Relaxed surfaces of Sc3GeN2 (P63/mmc)

Miller indices refer to the conventional cell with roughly a = 3.2 Å, c = 18.8 Å. A slab's termination, or an adsorbate's site, needn't be the most stable one. Unless it was free, the lattice is the bulk crystal's, which may come from another functional.

A (0001) slab (4 Ge, 8 N and 12 Sc atoms), relaxed in r2SCAN with the first 10 atoms held:
24
Lattice="3.2197 0 0 0 5.5766 0 0 0 31.4072" pbc="T T F"
Sc 1.61 0.929 12.431
Sc 0 3.718 12.431
Ge 0 0 14.613
Ge 1.61 2.788 14.613
Sc 1.61 0.929 16.794
Sc 0 3.718 16.794
N 0 1.859 17.954
N 1.61 4.647 17.954
Sc 0 0 19.285
Sc 1.61 2.788 19.285
Sc 0 1.862 7.447
Sc 1.61 4.649 7.447
N 1.61 0.931 8.616
N 0 3.72 8.616
Sc 0 0.001 9.939
Sc 1.61 2.789 9.94
N 0 1.859 11.286
N 1.61 4.647 11.286
N 0 3.701 20.562
N 1.61 0.937 20.651
Sc 1.61 4.627 21.7
Sc 0 1.889 21.866
Ge 0 4.857 24
Ge 1.61 2.905 24.092

A (10-10) slab (8 Ge, 16 N and 24 Sc atoms), relaxed in r2SCAN:
48
Lattice="3.2197 0 0 0 18.6887 0 0 0 28.8416" pbc="T T F"
Ge 0 4.672 7.735
Sc 1.61 2.465 8.475
Sc 1.61 6.879 8.475
N 0 1.37 9.372
N 0 7.975 9.372
Ge 1.61 4.672 10.186
Sc 1.61 0.082 10.372
Sc 1.61 9.262 10.372
Sc 0 2.56 11.23
Sc 0 6.785 11.23
N 0 10.569 11.187
N 0 17.464 11.187
Sc 1.61 11.778 11.988
Sc 1.61 16.256 11.988
N 1.61 1.371 12.133
N 1.61 7.974 12.133
Ge 0 14.017 12.805
Ge 0 4.672 13.041
Sc 0 0.026 13.06
Sc 0 9.319 13.06
N 1.61 10.692 13.913
N 1.61 17.341 13.913
Sc 1.61 2.54 14.045
Sc 1.61 6.804 14.045
Sc 0 11.885 14.796
Sc 0 16.148 14.796
N 0 1.348 14.929
N 0 7.997 14.929
Sc 1.61 9.37 15.781
Ge 1.61 14.017 15.8
Sc 1.61 18.663 15.781
Ge 1.61 4.672 16.037
N 0 10.715 16.708
N 0 17.318 16.708
Sc 0 2.433 16.853
Sc 0 6.911 16.853
Sc 1.61 11.904 17.612
Sc 1.61 16.129 17.612
N 1.61 1.224 17.655
N 1.61 8.12 17.655
Sc 0 9.427 18.47
Sc 0 18.607 18.47
Ge 0 14.017 18.656
N 1.61 10.714 19.469
N 1.61 17.319 19.469
Sc 0 11.81 20.366
Sc 0 16.224 20.366
Ge 1.61 14.017 21.107

A (10-15) slab (10 Ge, 20 N and 30 Sc atoms), relaxed in r2SCAN with the first 22 atoms held:
60
Lattice="3.2197 0 0 1.6098 23.316 0 0 0 25.516" pbc="T T F"
Sc 1.61 13.539 10.803
N 3.22 15.024 10.751
Sc 1.61 16.647 10.802
Sc 1.61 19.755 10.802
N 3.22 18.27 10.853
Sc 1.61 1.603 11.176
N 3.22 6.334 11.226
Ge 3.22 22.059 11.361
Sc 3.22 4.155 11.92
Ge 1.61 9.568 12.479
N 3.22 1.977 12.614
Sc 1.61 6.707 12.664
Sc 3.22 11.872 13.038
N 1.61 13.357 12.986
Sc 3.22 14.98 13.037
Sc 3.22 18.088 13.037
N 1.61 16.603 13.088
Sc 1.61 23.252 13.411
N 1.61 4.667 13.461
Ge 1.61 20.392 13.596
Sc 1.61 2.488 14.155
Ge 3.22 7.9 14.714
Sc 3.22 7.18 7.579
Sc 1.61 9.92 7.991
Ge 1.61 12.696 8.054
N 3.22 5.316 8.34
Sc 3.22 15.227 8.585
N 1.61 16.688 8.566
N 1.61 19.929 8.644
Sc 3.22 21.373 8.598
Sc 3.22 18.263 8.661
Sc 3.22 3.348 8.945
N 1.61 7.93 8.919
Ge 3.22 0.38 9.051
Sc 1.61 5.794 9.72
Ge 3.22 11.328 9.966
N 1.61 3.619 10.346
Sc 3.22 8.425 10.39
N 1.61 0.265 14.755
Sc 3.22 5.058 14.908
Sc 1.61 10.211 15.24
N 3.22 11.705 15.228
Sc 1.61 13.331 15.237
N 3.22 14.928 15.324
Sc 1.61 16.397 15.254
Sc 3.22 21.574 15.644
N 3.22 3.079 15.667
Ge 3.22 18.588 16.061
Sc 3.22 0.741 16.682
Ge 1.61 6.386 16.915
N 1.61 21.793 16.905
Sc 1.61 3.344 17.09
N 1.61 10.07 17.418
Sc 3.22 11.723 17.397
Sc 3.22 8.639 17.474
N 1.61 13.295 17.5
Sc 3.22 14.746 17.483
N 1.61 1.527 17.626
Sc 1.61 20.114 17.928
Ge 1.61 17.297 18.004

A (10-18) slab (12 Ge, 24 N and 36 Sc atoms), relaxed in r2SCAN:
72
Lattice="3.2197 0 0 0 29.1007 0 0 0 25.2841" pbc="T T F"
Sc 0 9.057 7.478
Sc 0 1.578 7.614
N 1.61 10.43 7.786
Ge 0 19.379 8.036
Ge 0 4.36 8.191
Sc 0 11.962 8.243
N 0 28.754 8.275
Sc 0 26.537 8.539
N 1.61 13.58 8.573
Sc 0 22.37 8.73
N 0 24.431 8.721
Sc 0 15.008 8.808
Sc 1.61 6.761 9.189
Ge 1.61 17.459 9.34
N 0 8.257 9.468
Sc 1.61 28.916 9.597
Ge 1.61 2.707 9.809
Sc 1.61 9.832 9.966
N 1.61 26.732 9.951
Sc 1.61 24.491 10.148
N 1.61 22.277 10.154
N 0 11.416 10.339
Sc 1.61 20.109 10.35
Sc 1.61 12.895 10.651
Sc 0 4.709 11.067
N 1.61 6.168 11.303
Ge 0 15.017 11.556
Sc 0 26.766 11.553
Sc 0 7.71 11.717
Ge 0 0.467 11.854
Sc 0 17.833 11.948
N 0 20.047 11.861
Sc 0 22.327 11.856
N 0 24.613 11.867
N 1.61 9.282 12.15
Sc 0 10.74 12.466
Sc 1.61 2.578 12.818
N 0 4.036 13.134
Sc 1.61 24.585 13.336
Ge 1.61 12.851 13.43
N 1.61 17.805 13.417
Sc 1.61 20.091 13.428
N 1.61 22.371 13.423
Sc 1.61 5.607 13.567
Sc 1.61 15.652 13.731
Ge 1.61 27.401 13.728
N 0 7.149 13.981
Sc 1.61 8.609 14.217
Sc 0 0.423 14.633
N 1.61 1.901 14.945
Sc 0 22.31 14.934
Sc 0 17.927 15.136
N 0 20.141 15.13
Sc 0 3.485 15.318
N 0 15.686 15.333
Ge 0 10.61 15.475
Sc 0 13.503 15.687
N 1.61 5.061 15.816
Ge 0 24.959 15.944
Sc 0 6.557 16.095
Sc 1.61 27.411 16.477
N 1.61 17.987 16.563
Sc 1.61 20.048 16.555
Sc 1.61 15.881 16.745
N 0 28.838 16.711
Sc 1.61 1.356 17.041
N 1.61 13.664 17.009
Ge 1.61 8.957 17.093
Ge 1.61 23.039 17.248
N 0 2.888 17.498
Sc 1.61 11.74 17.67
Sc 1.61 4.26 17.806

A (10-16) slab (10 Ge, 20 N and 30 Sc atoms), relaxed in r2SCAN with the first 22 atoms held:
60
Lattice="3.2197 0 0 0 25.083 0 0 0 24.8158" pbc="T T F"
N 0 1.011 10.522
Sc 1.61 5.718 10.993
Ge 1.61 8.584 11.063
Ge 0 21.125 11.063
Sc 0 23.99 11.133
N 1.61 3.615 11.605
Sc 0 10.829 11.826
N 1.61 12.313 11.907
Sc 1.61 1.383 12.102
Sc 0 13.925 12.102
N 1.61 15.536 12.298
Sc 0 17.02 12.378
N 1.61 24.234 12.599
Sc 0 3.859 13.071
Ge 0 6.724 13.141
Ge 1.61 19.265 13.141
Sc 1.61 22.131 13.211
N 0 1.755 13.683
Sc 1.61 8.969 13.903
N 0 10.453 13.984
Sc 1.61 12.065 14.18
Sc 0 24.606 14.18
N 1.61 6.798 7.519
Sc 0 14.643 7.722
N 1.61 16.05 7.823
Sc 1.61 4.93 8.1
Sc 0 17.625 8.076
N 1.61 19.259 8.205
Sc 0 20.699 8.278
Sc 0 7.518 8.445
N 1.61 2.791 8.659
Ge 1.61 22.962 8.922
Sc 1.61 0.831 9.065
Ge 0 10.268 9.075
N 0 5.353 9.521
Sc 1.61 12.634 9.741
N 0 14.158 9.801
Sc 0 3.183 10.003
Sc 1.61 15.762 10.067
N 0 17.389 10.22
Sc 1.61 18.88 10.352
N 0 13.66 14.397
Sc 1.61 15.132 14.447
N 0 22.358 14.718
Sc 1.61 1.997 15.125
Sc 0 20.178 15.278
Ge 0 17.249 15.474
Ge 1.61 4.737 15.572
N 1.61 24.976 15.81
Sc 0 7.131 15.971
N 1.61 8.575 16.031
Sc 0 10.249 16.167
Sc 1.61 22.594 16.244
N 1.61 11.818 16.407
Sc 0 13.277 16.527
N 1.61 20.464 16.569
Sc 0 0.265 17.153
Ge 0 3.121 17.289
Ge 1.61 15.82 17.264
Sc 1.61 18.656 17.48

A (20-21) slab (16 Ge, 32 N and 48 Sc atoms), relaxed in r2SCAN with the first 54 atoms held:
96
Lattice="3.2197 0 0 1.6098 37.4813 0 0 0 29.7992" pbc="T T F"
N 1.61 0.982 11.836
Sc 1.61 27.748 11.968
N 3.22 17.033 12.101
N 1.61 7.645 12.333
Ge 1.61 32.407 12.316
Sc 3.22 20.844 12.385
Sc 1.61 11.456 12.617
Sc 3.22 25.195 12.71
Sc 1.61 37.066 12.664
Sc 1.61 15.808 12.942
Ge 3.22 4.244 13.011
N 3.22 29.006 12.994
N 1.61 19.619 13.226
Sc 3.22 8.904 13.359
N 3.22 35.67 13.491
Ge 3.22 13.563 13.706
N 1.61 26.282 13.723
Sc 1.61 2 13.776
Sc 1.61 30.093 14.007
Sc 1.61 6.351 14.1
Sc 3.22 18.222 14.054
Sc 1.61 34.444 14.332
N 1.61 10.162 14.385
Ge 3.22 22.881 14.401
N 3.22 0.775 14.616
Sc 3.22 27.541 14.749
N 1.61 16.825 14.882
N 3.22 7.438 15.113
Ge 3.22 32.2 15.097
Sc 1.61 20.637 15.166
Sc 3.22 11.249 15.398
Sc 3.22 36.859 15.444
Sc 1.61 24.988 15.491
Sc 3.22 15.6 15.722
Ge 1.61 4.037 15.792
N 1.61 28.799 15.775
N 3.22 19.411 16.007
Sc 1.61 8.696 16.139
N 1.61 35.462 16.272
Ge 1.61 13.355 16.487
N 3.22 26.075 16.504
Sc 3.22 1.792 16.556
Sc 1.61 18.015 16.834
Sc 3.22 29.886 16.788
Sc 3.22 6.143 16.881
Sc 3.22 34.237 17.113
N 3.22 9.955 17.165
Ge 1.61 22.674 17.182
N 1.61 0.567 17.397
Sc 1.61 27.333 17.53
N 3.22 16.618 17.662
N 1.61 7.23 17.894
Sc 3.22 20.429 17.947
Ge 1.61 31.992 17.877
Ge 3.22 4.656 7.747
Sc 1.61 2.37 8.286
Sc 1.61 6.834 8.625
N 3.22 1.2 9.088
Ge 3.22 23.247 9.126
N 3.22 7.869 9.594
Sc 1.61 20.973 9.675
Sc 1.61 25.412 9.985
Sc 3.22 37.308 9.997
Ge 1.61 4.466 10.168
N 3.22 19.793 10.471
Sc 1.61 9.093 10.705
N 1.61 35.949 10.749
N 3.22 26.491 10.939
Sc 3.22 2.26 11.016
Sc 3.22 6.517 11.332
Sc 1.61 18.403 11.378
Sc 3.22 34.699 11.524
Ge 1.61 23.084 11.585
N 3.22 10.329 11.655
Sc 1.61 36.658 18.129
Sc 1.61 11.078 18.167
Sc 3.22 24.806 18.322
Sc 1.61 15.35 18.483
N 3.22 28.608 18.566
N 1.61 19.168 18.732
Sc 3.22 8.492 18.807
N 3.22 35.216 19.038
Ge 3.22 13.14 19.328
N 1.61 25.938 19.264
Sc 3.22 17.805 19.488
Sc 1.61 29.77 19.553
N 1.61 9.733 19.91
Sc 1.61 34.025 19.855
Sc 3.22 27.18 20.184
N 1.61 16.425 20.404
Sc 3.22 10.773 20.873
Ge 3.22 31.851 20.862
Sc 3.22 15.254 21.205
N 1.61 28.44 21.334
Ge 1.61 12.962 21.742
Sc 3.22 29.427 22.204

A (10-17) slab (12 Ge, 24 N and 36 Sc atoms), relaxed in r2SCAN with the first 27 atoms held:
72
Lattice="3.2197 0 0 1.6098 27.0227 0 0 0 26.3434" pbc="T T F"
N 3.22 21.152 11.18
Sc 3.22 5.832 11.307
Ge 3.22 16.156 11.338
N 1.61 7.305 11.501
Sc 3.22 19.008 11.628
Sc 3.22 8.897 11.82
Sc 1.61 25.809 12.012
N 1.61 10.489 12.139
Ge 3.22 1.638 12.302
Sc 3.22 11.962 12.333
N 1.61 23.665 12.46
Sc 1.61 21.401 12.784
N 1.61 19.138 13.108
Sc 1.61 3.818 13.235
Ge 1.61 14.142 13.266
N 3.22 5.291 13.43
Sc 1.61 16.994 13.557
Sc 1.61 6.883 13.748
Sc 3.22 23.795 13.94
N 3.22 8.475 14.067
Ge 3.22 26.647 14.231
Sc 1.61 9.948 14.262
N 3.22 21.651 14.389
Sc 3.22 19.387 14.713
N 3.22 17.124 15.037
Sc 3.22 1.804 15.164
Ge 3.22 12.128 15.195
Sc 3.22 9.986 7.493
Ge 3.22 20.062 7.491
N 1.61 11.368 7.72
Sc 3.22 22.907 7.82
Sc 3.22 2.584 8.056
Sc 3.22 12.93 8.097
N 1.61 14.554 8.352
Ge 3.22 5.376 8.459
Sc 3.22 15.986 8.523
N 3.22 0.698 8.787
Sc 1.61 25.572 8.939
Ge 1.61 18.324 9.092
N 1.61 23.173 9.193
Sc 1.61 7.794 9.349
N 3.22 9.302 9.53
Sc 1.61 21.024 9.734
Sc 1.61 10.899 9.926
Sc 1.61 0.868 10.096
Ge 1.61 3.772 10.19
N 3.22 12.512 10.211
Sc 1.61 14 10.458
N 3.22 25.692 10.481
Sc 3.22 23.443 10.832
N 1.61 3.282 15.38
Sc 3.22 14.958 15.55
Sc 3.22 4.889 15.648
Sc 1.61 21.79 15.869
N 1.61 6.471 16.032
Sc 3.22 7.984 16.199
N 1.61 19.673 16.357
Ge 1.61 24.515 16.441
Sc 1.61 17.459 16.678
N 1.61 15.247 17.018
Ge 1.61 10.302 17.063
Sc 3.22 26.824 17.076
N 3.22 1.242 17.25
Sc 1.61 2.874 17.506
Sc 3.22 19.755 17.797
N 3.22 4.437 17.869
Sc 1.61 13.006 17.924
N 3.22 17.756 18.049
Sc 1.61 5.821 18.07
Ge 3.22 22.877 18.065
Sc 3.22 15.579 18.465
N 3.22 13.667 18.895

A (10-14) slab (10 Ge, 20 N and 30 Sc atoms), relaxed in r2SCAN:
60
Lattice="3.2197 0 0 0 21.7638 0 0 0 26.3053" pbc="T T F"
N 1.61 8.349 7.476
Sc 0 3.739 7.923
Sc 0 9.218 8.225
Ge 0 1.085 8.297
Sc 1.61 6.583 8.261
Sc 1.61 20.577 8.25
Ge 0 12.021 8.421
N 0 19.153 8.444
N 0 15.967 8.605
Sc 1.61 17.522 8.58
Sc 1.61 14.522 8.716
N 1.61 4.292 9.189
N 0 7.13 9.709
Sc 1.61 2.394 10.344
Ge 1.61 10.764 10.345
Sc 0 19.162 10.61
Sc 0 5.082 10.671
N 1.61 17.701 10.756
N 1.61 14.509 10.885
Sc 0 16.103 10.871
Sc 1.61 7.801 10.996
Sc 0 13.05 11.036
Ge 1.61 21.421 11.008
N 0 3 11.709
N 1.61 5.812 12.102
Sc 0 1.114 12.848
Ge 0 9.147 13.014
Sc 1.61 17.753 13.006
N 0 16.249 13.103
Sc 1.61 3.737 13.153
N 0 12.99 13.202
Sc 1.61 14.619 13.153
Sc 1.61 11.486 13.299
Ge 0 20.092 13.291
Sc 0 6.36 13.457
N 1.61 1.663 14.203
N 0 4.474 14.596
Ge 1.61 7.818 15.297
Sc 0 16.188 15.269
Sc 1.61 21.437 15.309
Sc 0 13.135 15.435
N 1.61 14.729 15.42
N 1.61 11.537 15.549
Sc 0 2.393 15.634
Sc 0 10.076 15.696
Sc 1.61 5.081 15.962
Ge 1.61 18.474 15.961
N 0 0.345 16.596
N 1.61 3.183 17.116
Sc 1.61 14.716 17.589
Sc 1.61 11.716 17.725
N 0 13.272 17.7
N 0 10.086 17.861
Ge 0 17.218 17.884
Sc 1.61 0.892 18.045
Ge 0 6.39 18.008
Sc 1.61 8.661 18.055
Sc 0 20.02 18.08
Sc 0 3.736 18.382
N 1.61 20.889 18.83

A (10-15) slab (10 Ge, 20 N and 30 Sc atoms), relaxed in r2SCAN with the first 23 atoms held:
60
Lattice="3.2197 0 0 1.6098 23.316 0 0 0 25.9396" pbc="T T F"
Sc 3.22 4.155 11.226
Ge 1.61 9.568 11.785
N 3.22 1.977 11.92
Sc 1.61 6.707 11.97
Sc 3.22 11.872 12.344
N 1.61 13.357 12.292
Sc 3.22 14.98 12.343
Sc 3.22 18.088 12.343
N 1.61 16.603 12.395
Sc 1.61 23.252 12.717
N 1.61 4.667 12.767
Ge 1.61 20.392 12.902
Sc 1.61 2.488 13.461
Ge 3.22 7.9 14.02
N 1.61 0.31 14.155
Sc 3.22 5.04 14.205
N 3.22 11.69 14.527
Sc 1.61 10.205 14.579
Sc 1.61 13.313 14.578
N 3.22 14.935 14.629
Sc 1.61 16.42 14.578
N 3.22 3 15.002
Sc 3.22 21.585 14.952
Sc 1.61 9.885 7.567
N 3.22 5.112 7.746
Sc 3.22 15.289 7.911
N 1.61 16.685 7.88
Sc 3.22 21.342 7.904
Sc 3.22 18.284 7.995
N 1.61 19.904 7.967
Sc 3.22 3.291 8.285
Ge 3.22 0.277 8.451
N 1.61 8.183 8.49
Sc 1.61 5.888 8.687
Ge 3.22 11.273 9.494
N 1.61 3.568 9.706
Sc 3.22 8.347 9.763
N 3.22 15.023 10.029
Sc 1.61 13.514 10.104
Sc 1.61 19.758 10.148
Sc 1.61 16.629 10.152
N 3.22 18.261 10.156
Sc 1.61 1.584 10.466
N 3.22 6.367 10.624
Ge 3.22 22.066 10.637
Ge 3.22 18.65 15.383
Sc 3.22 0.899 15.668
Ge 1.61 6.455 15.966
Sc 1.61 3.364 16.53
N 1.61 22.044 16.453
Sc 3.22 11.687 16.73
N 1.61 10.049 16.753
N 1.61 13.275 16.809
Sc 3.22 14.735 16.797
Sc 3.22 8.575 16.876
N 1.61 1.332 17.032
Ge 1.61 17.27 17.322
Sc 1.61 20.047 17.352
Sc 3.22 22.802 17.784
Ge 3.22 5.643 17.866

A (10-12) slab (8 Ge, 16 N and 24 Sc atoms), relaxed in r2SCAN with the first 18 atoms held:
48
Lattice="3.2197 0 0 0 19.503 0 0 0 27.9025" pbc="T T F"
N 0 18.653 12.105
Sc 1.61 10.012 12.437
Sc 0 7.36 12.615
Sc 1.61 17.111 12.615
Sc 1.61 4.707 12.794
N 0 15.57 13.125
Sc 1.61 14.193 13.684
N 1.61 8.37 13.887
Ge 1.61 2.085 13.951
N 0 5.552 14.016
Ge 0 11.837 13.951
Sc 0 19.232 14.218
N 1.61 17.855 14.777
Sc 0 9.215 15.109
Sc 1.61 6.562 15.287
Sc 0 16.314 15.287
Sc 0 3.91 15.466
N 1.61 14.772 15.797
Sc 1.61 6.345 7.601
Ge 1.61 3.698 8.327
N 0 7.087 8.674
Sc 0 1.388 8.946
N 1.61 0.043 9.485
Sc 0 5.391 10.111
Sc 1.61 8.099 10.083
Sc 0 17.952 10.052
N 1.61 16.441 10.499
Sc 0 15.047 10.994
N 1.61 6.314 11.323
N 0 9.014 11.259
Ge 0 2.858 11.376
Ge 1.61 12.584 11.379
Sc 1.61 0.559 11.585
Sc 0 13.363 16.318
Ge 0 1.338 16.523
Ge 1.61 11.065 16.526
N 1.61 4.908 16.643
N 0 7.608 16.579
Sc 1.61 18.379 16.908
N 0 16.984 17.403
Sc 0 5.823 17.819
Sc 1.61 8.531 17.791
Sc 1.61 15.473 17.851
N 0 13.879 18.418
Sc 1.61 12.534 18.957
N 1.61 6.835 19.229
Ge 0 10.224 19.576
Sc 0 7.577 20.301

A (10-11) slab (8 Ge, 16 N and 24 Sc atoms), relaxed in r2SCAN with the first 24 atoms held:
48
Lattice="3.2197 0 0 1.6098 18.8956 0 0 0 28.8266" pbc="T T F"
N 3.22 10.01 12.013
Sc 1.61 18.073 12.276
N 1.61 7.24 12.539
Ge 3.22 3.798 12.966
N 3.22 16.619 12.999
Sc 1.61 11.02 13.103
Sc 1.61 1.503 13.563
Sc 3.22 8.419 13.655
Sc 1.61 15.335 13.747
Sc 1.61 5.819 14.207
N 3.22 0.22 14.311
Ge 3.22 13.04 14.344
N 1.61 9.599 14.771
Sc 3.22 17.661 15.034
N 3.22 6.828 15.297
Ge 1.61 3.387 15.723
N 1.61 16.207 15.757
Sc 3.22 10.608 15.861
Sc 3.22 1.092 16.321
Sc 1.61 8.008 16.413
Sc 3.22 14.924 16.505
Sc 3.22 5.407 16.965
Ge 1.61 12.629 17.102
N 3.22 18.704 17.069
Ge 3.22 4.596 7.747
Sc 1.61 2.272 8.115
N 3.22 1.043 8.827
Sc 1.61 6.716 8.78
Sc 3.22 18.503 9.636
N 3.22 7.67 9.818
Ge 1.61 4.236 10.143
N 1.61 17.079 10.292
Sc 3.22 1.969 10.825
Sc 1.61 8.863 11.006
Sc 3.22 15.782 10.981
N 1.61 0.64 11.542
Sc 3.22 6.208 11.452
Ge 1.61 13.416 11.707
N 3.22 9.194 17.54
Sc 1.61 17.261 17.697
N 1.61 6.473 18.017
N 3.22 15.751 18.5
Sc 1.61 10.276 18.608
Sc 3.22 7.63 19.031
Sc 1.61 14.503 19.226
Ge 3.22 12.252 20.07
N 1.61 8.809 20.278
Sc 3.22 9.724 21.221

A (10-19) slab (14 Ge, 28 N and 42 Sc atoms), relaxed in r2SCAN with the first 32 atoms held:
84
Lattice="3.2197 0 0 1.6098 31.2893 0 0 0 26.1416" pbc="T T F"
Ge 3.22 2.791 11.197
N 3.22 28.357 11.293
Sc 3.22 14.523 11.391
Sc 3.22 10.054 11.614
N 3.22 12.34 11.571
Sc 3.22 21.602 11.559
N 3.22 7.768 11.656
Sc 1.61 29.795 11.668
Sc 3.22 5.585 11.837
N 1.61 23.04 11.934
Ge 3.22 17.317 12.03
Sc 3.22 24.58 12.446
Ge 1.61 0.554 12.863
N 1.61 26.121 12.959
Sc 1.61 12.287 13.056
N 1.61 10.104 13.236
Sc 1.61 19.366 13.224
N 1.61 5.532 13.322
Sc 1.61 7.818 13.279
Sc 3.22 27.559 13.334
Sc 1.61 3.348 13.502
N 3.22 20.803 13.599
Ge 1.61 15.081 13.695
Sc 1.61 22.344 14.112
Ge 1.61 29.607 14.528
N 3.22 23.885 14.624
Sc 3.22 10.051 14.721
Sc 3.22 5.581 14.944
N 3.22 7.867 14.902
Sc 3.22 17.129 14.89
N 3.22 3.295 14.987
Sc 1.61 25.323 14.999
Sc 3.22 0.158 7.596
Ge 3.22 7.14 7.83
Sc 3.22 18.711 7.882
N 1.61 1.613 8.045
Sc 3.22 26.134 8.281
Sc 3.22 3.054 8.439
Sc 3.22 14.424 8.415
N 3.22 16.723 8.353
Sc 3.22 10.186 8.504
N 3.22 12.276 8.487
Ge 3.22 21.455 8.67
N 1.61 27.438 8.67
Sc 3.22 29.008 9.117
Ge 1.61 5.272 9.231
N 1.61 30.588 9.585
Sc 1.61 16.772 9.671
N 1.61 14.556 9.829
N 1.61 10.049 9.926
Sc 1.61 12.286 9.918
Sc 1.61 23.76 9.871
Sc 1.61 0.742 10.064
Sc 1.61 7.867 10.16
Ge 1.61 19.647 10.188
N 3.22 25.241 10.225
Sc 1.61 26.795 10.808
Sc 3.22 1.121 15.119
Ge 3.22 13.086 15.248
N 1.61 18.602 15.27
Sc 3.22 20.18 15.745
N 1.61 21.704 16.329
Sc 1.61 7.746 16.385
Ge 3.22 27.281 16.363
Sc 1.61 3.342 16.633
N 1.61 5.574 16.625
N 1.61 1.076 16.698
Sc 3.22 23.184 16.698
Sc 1.61 14.98 16.841
N 3.22 16.528 16.925
Sc 3.22 30.158 16.863
Ge 1.61 10.287 17.332
Sc 1.61 17.978 17.353
N 3.22 19.521 17.898
Ge 1.61 25.482 17.886
Sc 3.22 1.201 18.113
N 3.22 3.35 18.061
Sc 3.22 5.439 18.051
Sc 3.22 12.55 18.237
N 1.61 30.211 18.187
N 1.61 13.698 18.331
Sc 1.61 20.834 18.282
Ge 3.22 8.484 18.711
Sc 1.61 28.225 18.661
